Relaxed structures: Fm-3m Ag(100) on I4/mcm Hf2Ge(211)

10 cells of Ag(100) on 2 of Hf2Ge(211), with [001] along [01-1]; the film is strained by +4.3% and +1.9% in the plane and −4.4% along its normal. The learned potential PET-MAD placed the film on the substrate, for up to three pairs of terminations. DFT then relaxed up to 6 Å on each side of the interface, with the rest of the substrate held and the rest of the film rigid, and the same atoms of each slab alone.

The interface (Ag60Ge20Hf40), relaxed in r2SCAN+rVV10:
120
Lattice="-1.4598 8.2919 0 -10.683 0 0 0 0 38.4" pbc="T T F"
Ge -6.037 1.463 7.606
Ge -0.696 1.463 7.606
Hf -8.828 5.146 8.101
Hf -3.487 5.146 8.101
Hf -11.607 7.273 8.363
Hf -6.266 7.273 8.363
Hf -8.806 1.94 8.471
Hf -3.464 1.94 8.471
Hf -6.259 3.979 8.792
Hf -0.918 3.979 8.792
Ge -8.896 7.856 8.827
Ge -3.554 7.856 8.827
Ge -10.21 5.925 10.319
Ge -4.869 5.925 10.319
Hf -6.027 1.394 10.526
Hf -0.685 1.394 10.526
Hf -8.824 3.535 10.852
Hf -3.482 3.535 10.852
Hf -7.547 6.423 10.988
Hf -2.205 6.423 10.988
Hf -8.848 0.246 11.287
Hf -3.507 0.246 11.287
Ge -6.154 4.028 11.589
Ge -0.813 4.028 11.589
Ge -7.448 2.13 12.856
Ge -2.107 2.13 12.856
Hf -10.081 5.916 13.099
Hf -4.739 5.916 13.099
Hf -7.531 8.032 13.408
Hf -2.19 8.032 13.408
Hf -10.119 2.624 13.586
Hf -4.777 2.624 13.586
Hf -7.569 4.74 13.895
Hf -2.228 4.74 13.895
Ge -8.742 0.235 14.139
Ge -3.401 0.235 14.139
Ge -11.514 6.63 15.418
Ge -6.164 6.63 15.434
Hf -7.346 2.125 15.68
Hf -2.002 2.107 15.686
Hf -10.12 4.243 16.005
Hf -4.785 4.247 16.01
Hf -8.845 7.12 16.141
Hf -3.501 7.127 16.184
Hf -10.157 0.971 16.435
Hf -4.818 0.961 16.423
Ge -7.46 4.743 16.693
Ge -2.103 4.711 16.669
Ge -3.435 2.787 18.026
Ge -8.757 2.812 18.062
Hf -11.492 6.64 18.224
Hf -6.1 6.631 18.28
Hf -7.391 0.42 18.525
Hf -2.063 0.429 18.646
Hf -0.728 3.379 18.719
Hf -6.095 3.455 18.737
Hf -3.465 5.415 18.906
Hf -8.949 5.497 18.884
Ge -4.857 0.966 19.149
Ge -10.076 0.885 19.162
Ag -2.896 2.904 20.809
Ag -9.075 3.405 20.913
Ag -11.583 5.211 20.872
Ag -9.996 7.684 20.932
Ag -7.406 6.25 21.046
Ag -6.616 1.861 21.124
Ag -5.147 4.681 21.111
Ag -3.176 7.021 21.141
Ag -4.069 0.132 21.307
Ag -0.559 1.324 21.276
Ag -9.534 5.639 22.89
Ag -8.82 1.489 22.972
Ag -4.648 2.431 23.031
Ag -11.236 3.338 23.03
Ag -7.157 4.006 22.971
Ag -2.959 4.845 22.97
Ag -11.906 7.339 23.055
Ag -7.876 8.129 23.057
Ag -5.391 6.492 23.205
Ag -2.272 0.747 23.25
Ag -6.763 1.96 24.939
Ag -4.371 0.321 24.99
Ag -10.825 1.166 24.957
Ag -2.604 2.846 25.011
Ag -9.173 3.615 24.953
Ag -5.06 4.411 24.983
Ag -11.578 5.291 24.974
Ag -7.517 6.057 24.965
Ag -3.304 6.9 25
Ag -9.892 7.74 24.966
Ag -2.251 0.714 26.904
Ag -8.806 1.543 26.904
Ag -4.679 2.373 26.904
Ag -11.235 3.202 26.904
Ag -7.108 4.031 26.904
Ag -2.981 4.86 26.904
Ag -9.536 5.689 26.904
Ag -5.409 6.519 26.904
Ag -11.965 7.348 26.904
Ag -7.838 8.177 26.904
Ag -4.317 0.299 28.866
Ag -10.873 1.128 28.866
Ag -6.746 1.957 28.866
Ag -2.618 2.786 28.866
Ag -9.174 3.616 28.866
Ag -5.047 4.445 28.866
Ag -11.603 5.274 28.866
Ag -7.476 6.103 28.866
Ag -3.348 6.932 28.866
Ag -9.904 7.762 28.866
Ag -2.255 0.715 30.776
Ag -8.81 1.544 30.776
Ag -4.683 2.374 30.776
Ag -11.239 3.203 30.776
Ag -7.112 4.032 30.776
Ag -2.985 4.861 30.776
Ag -9.54 5.69 30.776
Ag -5.413 6.519 30.776
Ag -11.969 7.349 30.776
Ag -7.842 8.178 30.776

The strained slab of Fm-3m Ag(100) alone (Ag60), relaxed in r2SCAN+rVV10:
60
Lattice="-1.4598 8.2919 0 -10.683 0 0 0 0 23.04" pbc="T T F"
Ag -4.319 0.299 6.675
Ag -10.875 1.128 6.675
Ag -6.748 1.957 6.675
Ag -2.62 2.786 6.675
Ag -9.176 3.615 6.675
Ag -5.049 4.444 6.675
Ag -11.605 5.274 6.675
Ag -7.477 6.103 6.675
Ag -3.35 6.932 6.675
Ag -9.906 7.761 6.675
Ag -2.254 0.712 8.586
Ag -8.81 1.541 8.586
Ag -4.683 2.37 8.586
Ag -11.238 3.199 8.586
Ag -7.111 4.028 8.586
Ag -2.984 4.858 8.586
Ag -9.54 5.687 8.586
Ag -5.412 6.516 8.586
Ag -11.968 7.345 8.586
Ag -7.841 8.174 8.586
Ag -4.316 0.296 10.547
Ag -10.872 1.125 10.547
Ag -6.745 1.954 10.547
Ag -2.618 2.784 10.547
Ag -9.174 3.613 10.547
Ag -5.046 4.442 10.547
Ag -11.602 5.271 10.547
Ag -7.475 6.1 10.547
Ag -3.348 6.929 10.547
Ag -9.903 7.759 10.547
Ag -2.252 0.71 12.492
Ag -8.807 1.54 12.492
Ag -4.68 2.369 12.492
Ag -11.236 3.198 12.492
Ag -7.109 4.027 12.492
Ag -2.982 4.856 12.492
Ag -9.537 5.686 12.492
Ag -5.41 6.515 12.492
Ag -11.966 7.344 12.492
Ag -7.839 8.173 12.492
Ag -4.318 0.295 14.454
Ag -10.874 1.124 14.454
Ag -6.747 1.954 14.454
Ag -2.619 2.783 14.454
Ag -9.175 3.612 14.454
Ag -5.048 4.441 14.454
Ag -11.604 5.27 14.454
Ag -7.476 6.099 14.454
Ag -3.349 6.929 14.454
Ag -9.905 7.758 14.454
Ag -2.256 0.711 16.365
Ag -8.812 1.541 16.365
Ag -4.684 2.37 16.365
Ag -11.24 3.199 16.365
Ag -7.113 4.028 16.365
Ag -2.986 4.857 16.365
Ag -9.541 5.687 16.365
Ag -5.414 6.516 16.365
Ag -11.97 7.345 16.365
Ag -7.843 8.174 16.365
